Relaxed point defects in LaCaSrCu2Si3Zn (P63mc)

Each is one defect in a periodic cell, named by the atoms that it adds and removes. Nearby atoms may have rearranged, and its site needn't be the most stable one. Unless it was free, the lattice is the bulk crystal's, which may come from another functional.

One Sr vacancy (Ca8Cu16La8Si24Sr7Zn8), relaxed in r2SCAN:
71
Lattice="-8.3497 0 0 4.1748 -7.231 0 0 0 25.9265" pbc="T T T"
La -6.26 -3.614 0.038
La -2.089 -3.614 0.038
La -4.175 -0.002 0.038
La 0 0 0.047
Si -2.086 -6.025 2.085
Si 2.086 -6.025 2.085
Si -4.175 -2.41 2.067
Si 0 -2.411 2.085
Cu -4.175 -4.82 2.192
Cu 0 -4.821 2.178
Cu -6.262 -1.206 2.192
Cu -2.088 -1.206 2.192
Ca 0 -7.215 4.154
Ca -2.074 -3.623 4.154
Ca 2.074 -3.623 4.154
Ca 0 0 4.17
Si -4.175 -4.808 6.213
Zn -4.175 -2.41 6.176
Si -6.252 -1.211 6.213
Si -2.098 -1.211 6.213
Zn -2.121 -6.046 6.295
Zn 2.121 -6.046 6.295
Si 0 -4.821 6.318
Zn 0 -2.371 6.295
Sr -6.253 -3.61 8.592
Sr -2.096 -3.61 8.592
Sr -4.175 -0.01 8.592
Cu -4.175 -4.849 10.826
Cu 0 -4.821 10.838
Si -4.175 -2.41 10.839
Cu -6.287 -1.191 10.826
Cu -2.063 -1.191 10.826
Si -2.073 -6.017 10.914
Si 2.073 -6.017 10.914
Si 0 -2.427 10.914
La -6.254 -3.611 12.976
La -2.096 -3.611 12.976
La -4.175 -0.01 12.976
La 0 0 12.959
Cu -2.086 -6.025 15.102
Cu 2.086 -6.025 15.102
Si -4.175 -4.821 15.077
Si 0 -4.821 15.074
Cu -4.175 -2.41 15.116
Cu 0 -2.412 15.102
Si -6.262 -1.205 15.077
Si -2.087 -1.205 15.077
Ca 0 -7.228 17.099
Ca -2.085 -3.617 17.099
Ca 2.085 -3.617 17.099
Ca 0 0 17.094
Si -2.088 -6.026 19.24
Si 2.088 -6.026 19.24
Zn -4.175 -4.821 19.182
Zn 0 -4.821 19.184
Si -4.175 -2.41 19.239
Si 0 -2.41 19.24
Zn -6.263 -1.205 19.182
Zn -2.087 -1.205 19.182
Sr -2.088 -3.615 21.564
Sr 2.088 -3.615 21.564
Sr -4.175 -0.001 21.564
Sr 0 0 21.564
Cu -2.088 -6.026 23.826
Cu 2.088 -6.026 23.826
Si -4.175 -4.822 23.82
Si 0 -4.821 23.816
Cu -4.175 -2.41 23.827
Cu 0 -2.41 23.826
Si -6.263 -1.205 23.82
Si -2.086 -1.205 23.82

One Ca vacancy (Ca7Cu16La8Si24Sr8Zn8), relaxed in r2SCAN:
71
Lattice="-8.3497 0 0 4.1748 -7.231 0 0 0 25.9265" pbc="T T T"
La -6.253 -3.61 0.061
La -2.096 -3.61 0.061
La -4.175 -0.01 0.061
La 0 0 0.077
Si -2.077 -6.02 2.078
Si 2.077 -6.02 2.078
Si -4.175 -2.41 2.135
Si 0 -2.423 2.078
Cu -4.175 -4.853 2.229
Cu 0 -4.821 2.188
Cu -6.291 -1.189 2.229
Cu -2.059 -1.189 2.229
Ca -6.248 -3.607 4.161
Ca -2.102 -3.607 4.161
Ca -4.175 -0.016 4.161
Zn -2.133 -6.052 6.13
Zn 2.133 -6.052 6.13
Zn 0 -2.357 6.13
Si 0 -4.821 6.207
Si -4.175 -4.805 6.294
Zn -4.175 -2.41 6.29
Si -6.249 -1.213 6.294
Si -2.101 -1.213 6.294
Sr 0 -7.219 8.574
Sr -2.077 -3.622 8.574
Sr 2.077 -3.622 8.574
Sr 0 0 8.558
Cu -4.175 -4.82 10.841
Cu 0 -4.821 10.847
Cu -6.262 -1.206 10.841
Cu -2.088 -1.206 10.841
Si -2.088 -6.026 10.861
Si 2.088 -6.026 10.861
Si -4.175 -2.41 10.873
Si 0 -2.41 10.861
La -6.261 -3.615 12.989
La -2.088 -3.615 12.989
La -4.175 -0.001 12.989
La 0 0 12.985
Cu -2.088 -6.026 15.121
Cu 2.088 -6.026 15.121
Si -4.175 -4.821 15.062
Si 0 -4.821 15.063
Cu -4.175 -2.41 15.122
Cu 0 -2.41 15.121
Si -6.263 -1.205 15.062
Si -2.087 -1.205 15.062
Ca -2.087 -3.615 17.1
Ca 2.087 -3.615 17.1
Ca -4.175 0 17.1
Ca 0 0 17.1
Si -2.088 -6.026 19.234
Si 2.088 -6.026 19.234
Zn -4.175 -4.821 19.192
Zn 0 -4.821 19.192
Si -4.175 -2.41 19.234
Si 0 -2.41 19.234
Zn -6.262 -1.205 19.192
Zn -2.087 -1.205 19.192
Sr 0 -7.229 21.576
Sr -2.086 -3.616 21.576
Sr 2.086 -3.616 21.576
Sr 0 0 21.58
Si -4.175 -4.821 23.824
Si 0 -4.821 23.823
Cu -4.175 -2.41 23.837
Si -6.262 -1.205 23.824
Si -2.087 -1.205 23.824
Cu -2.088 -6.026 23.852
Cu 2.088 -6.026 23.852
Cu 0 -2.41 23.852

One La vacancy (Ca8Cu16La7Si24Sr8Zn8), relaxed in r2SCAN:
71
Lattice="-8.3497 0 0 4.1748 -7.231 0 0 0 25.9265" pbc="T T T"
La -6.259 -3.614 0.016
La -2.091 -3.614 0.016
La -4.175 -0.004 0.016
Si -2.086 -6.025 2.114
Si 2.086 -6.025 2.114
Cu -4.175 -4.84 2.133
Cu 0 -4.821 2.14
Si -4.175 -2.41 2.095
Si 0 -2.412 2.114
Cu -6.279 -1.195 2.133
Cu -2.07 -1.195 2.133
Ca -6.251 -3.609 4.139
Ca -2.099 -3.609 4.139
Ca -4.175 -0.013 4.139
Ca 0 0 4.1
Zn -2.089 -6.027 6.212
Zn 2.089 -6.027 6.212
Zn -4.175 -2.41 6.223
Zn 0 -2.409 6.212
Si -4.175 -4.822 6.299
Si 0 -4.821 6.301
Si -6.263 -1.205 6.299
Si -2.087 -1.205 6.299
Sr 0 -7.23 8.609
Sr -2.087 -3.616 8.609
Sr 2.087 -3.616 8.609
Sr 0 0 8.606
Si -2.088 -6.026 10.873
Si 2.088 -6.026 10.873
Cu -4.175 -4.82 10.866
Cu 0 -4.821 10.867
Si -4.175 -2.41 10.876
Si 0 -2.41 10.873
Cu -6.262 -1.205 10.866
Cu -2.088 -1.205 10.866
La -6.261 -3.615 13.002
La -2.088 -3.615 13.002
La -4.175 -0.001 13.002
La 0 0 13.001
Cu -2.087 -6.026 15.133
Cu 2.087 -6.026 15.133
Si -4.175 -4.821 15.061
Si 0 -4.821 15.062
Cu -4.175 -2.41 15.134
Cu 0 -2.411 15.133
Si -6.263 -1.205 15.061
Si -2.087 -1.205 15.061
Ca -6.261 -3.615 17.101
Ca -2.089 -3.615 17.101
Ca -4.175 -0.002 17.101
Ca 0 0 17.102
Si -2.088 -6.026 19.218
Si 2.088 -6.026 19.218
Zn -4.175 -4.822 19.193
Zn 0 -4.821 19.186
Si -4.175 -2.41 19.212
Si 0 -2.409 19.218
Zn -6.263 -1.205 19.193
Zn -2.087 -1.205 19.193
Sr 0 -7.22 21.565
Sr -2.078 -3.621 21.565
Sr 2.078 -3.621 21.565
Sr 0 0 21.594
Cu -2.109 -6.038 23.821
Cu 2.109 -6.038 23.821
Si -4.175 -4.808 23.8
Si 0 -4.821 23.822
Cu -4.175 -2.41 23.798
Cu 0 -2.385 23.821
Si -6.252 -1.211 23.8
Si -2.098 -1.211 23.8

One Cu vacancy (Ca8Cu15La8Si24Sr8Zn8), relaxed in r2SCAN:
71
Lattice="-8.3497 0 0 4.1748 -7.231 0 0 0 25.9265" pbc="T T T"
La -2.088 -3.616 0.036
La 2.088 -3.616 0.036
La -4.175 0 0.043
La 0 0 0.036
Si -2.089 -6.025 2.111
Si 2.089 -6.025 2.111
Si -4.175 -2.412 2.111
Si 0 -2.41 2.094
Cu -4.175 -4.821 2.171
Cu 0 -4.82 2.171
Cu -6.263 -1.205 2.171
Cu -2.087 -1.205 2.171
Ca -2.082 -3.612 4.148
Ca 2.082 -3.612 4.148
Ca -4.175 0 4.148
Ca 0 -0.006 4.148
Zn -2.09 -6.024 6.239
Zn 2.09 -6.024 6.239
Zn -4.175 -2.414 6.239
Si -4.175 -4.821 6.312
Si 0 -4.812 6.273
Zn 0 -2.41 6.262
Si -6.27 -1.209 6.273
Si -2.08 -1.209 6.273
Sr -4.175 0 8.526
Sr -4.175 -7.209 8.661
Sr -6.243 -3.627 8.661
Sr -2.107 -3.627 8.661
Cu 0 -4.803 10.847
Cu -6.278 -1.214 10.847
Cu -2.072 -1.214 10.847
Si -1.914 -6.126 10.854
Si 1.914 -6.126 10.854
Si 0 -2.41 10.901
Si -4.175 -2.211 10.854
La -4.175 -7.208 12.94
La -6.243 -3.627 12.94
La -2.107 -3.627 12.94
La -4.175 0 13.107
Si -4.175 -4.821 15.029
Cu -2.097 -6.02 15.102
Cu 2.097 -6.02 15.102
Si 0 -4.8 15.064
Cu -4.175 -2.422 15.102
Cu 0 -2.41 15.082
Si -6.28 -1.216 15.064
Si -2.069 -1.216 15.064
Ca -2.083 -3.613 17.083
Ca 2.083 -3.613 17.083
Ca -4.175 0 17.089
Ca 0 -0.005 17.083
Si -2.088 -6.026 19.23
Si 2.088 -6.026 19.23
Zn -4.175 -4.821 19.181
Zn 0 -4.819 19.177
Si -4.175 -2.411 19.23
Si 0 -2.41 19.248
Zn -6.264 -1.206 19.177
Zn -2.086 -1.206 19.177
Sr -2.087 -3.615 21.567
Sr 2.087 -3.615 21.567
Sr -4.175 0 21.563
Sr 0 -0.001 21.567
Cu -2.087 -6.026 23.826
Cu 2.087 -6.026 23.826
Si -4.175 -4.821 23.827
Si 0 -4.822 23.83
Cu -4.175 -2.41 23.826
Cu 0 -2.41 23.828
Si -6.261 -1.204 23.83
Si -2.089 -1.204 23.83

One Zn vacancy (Ca8Cu16La8Si24Sr8Zn7), relaxed in r2SCAN:
71
Lattice="-8.3497 0 0 4.1748 -7.231 0 0 0 25.9265" pbc="T T T"
La -2.085 -3.614 0.028
La 2.085 -3.614 0.028
La -4.175 0 0.021
La 0 -0.003 0.028
Si -2.087 -6.026 2.096
Si 2.087 -6.026 2.096
Si -4.175 -2.41 2.096
Si 0 -2.41 2.102
Cu -4.175 -4.821 2.157
Cu 0 -4.821 2.157
Cu -6.262 -1.205 2.157
Cu -2.088 -1.205 2.157
Ca -2.087 -3.615 4.135
Ca 2.087 -3.615 4.135
Ca -4.175 0 4.134
Ca 0 0 4.135
Zn -2.087 -6.026 6.224
Zn 2.087 -6.026 6.224
Zn -4.175 -2.41 6.224
Zn 0 -2.41 6.224
Si -4.175 -4.821 6.269
Si 0 -4.821 6.27
Si -6.262 -1.205 6.27
Si -2.088 -1.205 6.27
Sr -2.087 -3.615 8.606
Sr 2.087 -3.615 8.606
Sr -4.175 0 8.608
Sr 0 0 8.606
Si -2.087 -6.026 10.865
Si 2.087 -6.026 10.865
Cu -4.175 -4.821 10.866
Cu 0 -4.822 10.866
Si -4.175 -2.41 10.865
Si 0 -2.41 10.858
Cu -6.262 -1.205 10.866
Cu -2.088 -1.205 10.866
La -2.083 -3.613 12.998
La 2.083 -3.613 12.998
La -4.175 0 13.009
La 0 -0.005 12.998
Cu -2.09 -6.025 15.14
Cu 2.09 -6.025 15.14
Si -4.175 -4.821 15.058
Si 0 -4.811 15.066
Cu -4.175 -2.413 15.14
Si -6.271 -1.21 15.066
Si -2.079 -1.21 15.066
Cu 0 -2.41 15.176
Ca -4.175 -7.173 17.139
Ca -6.212 -3.645 17.139
Ca -2.138 -3.645 17.139
Ca -4.175 0 17.073
Si -2.031 -6.059 19.243
Si 2.031 -6.059 19.243
Zn 0 -4.809 19.184
Si 0 -2.41 19.221
Si -4.175 -2.345 19.243
Zn -6.272 -1.211 19.184
Zn -2.077 -1.211 19.184
Sr -4.175 -7.197 21.531
Sr -6.233 -3.632 21.531
Sr -2.116 -3.632 21.531
Sr -4.175 0 21.606
Cu -2.09 -6.024 23.816
Cu 2.09 -6.024 23.816
Si -4.175 -4.821 23.82
Si 0 -4.811 23.825
Cu -4.175 -2.413 23.816
Cu 0 -2.41 23.795
Si -6.271 -1.21 23.825
Si -2.079 -1.21 23.825

One Si vacancy (Ca8Cu16La8Si23Sr8Zn8), relaxed in r2SCAN:
71
Lattice="-8.3497 0 0 4.1748 -7.231 0 0 0 25.9265" pbc="T T T"
La -4.175 0 0.02
Si -2.102 -6.017 2.14
Si 2.102 -6.017 2.14
Cu 0 -4.818 2.117
Si -4.175 -2.427 2.14
Si 0 -2.41 2.106
Cu -6.265 -1.206 2.117
Cu -2.085 -1.206 2.117
Cu -4.175 -4.821 2.181
Ca -4.175 0 4.033
Ca -2.053 -3.596 4.104
Ca 2.053 -3.596 4.104
Ca 0 -0.039 4.104
Zn -1.952 -6.104 6.206
Zn 1.952 -6.104 6.206
Zn 0 -2.41 6.226
Zn -4.175 -2.254 6.206
Si 0 -4.772 6.297
Si -6.304 -1.229 6.297
Si -2.046 -1.229 6.297
Sr -2.063 -3.601 8.649
Sr 2.063 -3.601 8.649
Sr 0 -0.029 8.649
Sr -4.175 0 8.685
Si -2.097 -6.02 10.845
Si 2.097 -6.02 10.845
Cu -4.175 -4.821 10.834
Si -4.175 -2.422 10.845
Cu 0 -4.819 10.879
Si 0 -2.41 10.868
Cu -6.263 -1.206 10.879
Cu -2.086 -1.206 10.879
La -4.175 -7.228 13.004
La -6.26 -3.617 13.004
La -2.09 -3.617 13.004
La -4.175 0 12.986
Cu -2.086 -6.026 15.124
Cu 2.086 -6.026 15.124
Si -4.175 -4.821 15.066
Si 0 -4.822 15.055
Cu -4.175 -2.409 15.124
Cu 0 -2.41 15.125
Si -6.261 -1.204 15.055
Si -2.089 -1.204 15.055
Ca -2.088 -3.616 17.099
Ca 2.088 -3.616 17.099
Ca -4.175 0 17.099
Ca 0 0 17.099
Si -2.087 -6.026 19.239
Si 2.087 -6.026 19.239
Zn -4.175 -4.821 19.192
Zn 0 -4.821 19.192
Si -4.175 -2.41 19.239
Si 0 -2.41 19.238
Zn -6.262 -1.205 19.192
Zn -2.088 -1.205 19.192
Sr -2.087 -3.615 21.576
Sr 2.087 -3.615 21.576
Sr -4.175 0 21.576
Sr 0 0 21.576
Cu -2.086 -6.027 23.82
Cu 2.086 -6.027 23.82
Si -4.175 -4.821 23.829
Si 0 -4.823 23.842
Cu -4.175 -2.409 23.82
Cu 0 -2.41 23.817
Si -6.261 -1.204 23.842
Si -2.089 -1.204 23.842
La -4.175 -7.228 25.923
La -6.259 -3.617 25.923
La -2.09 -3.617 25.923
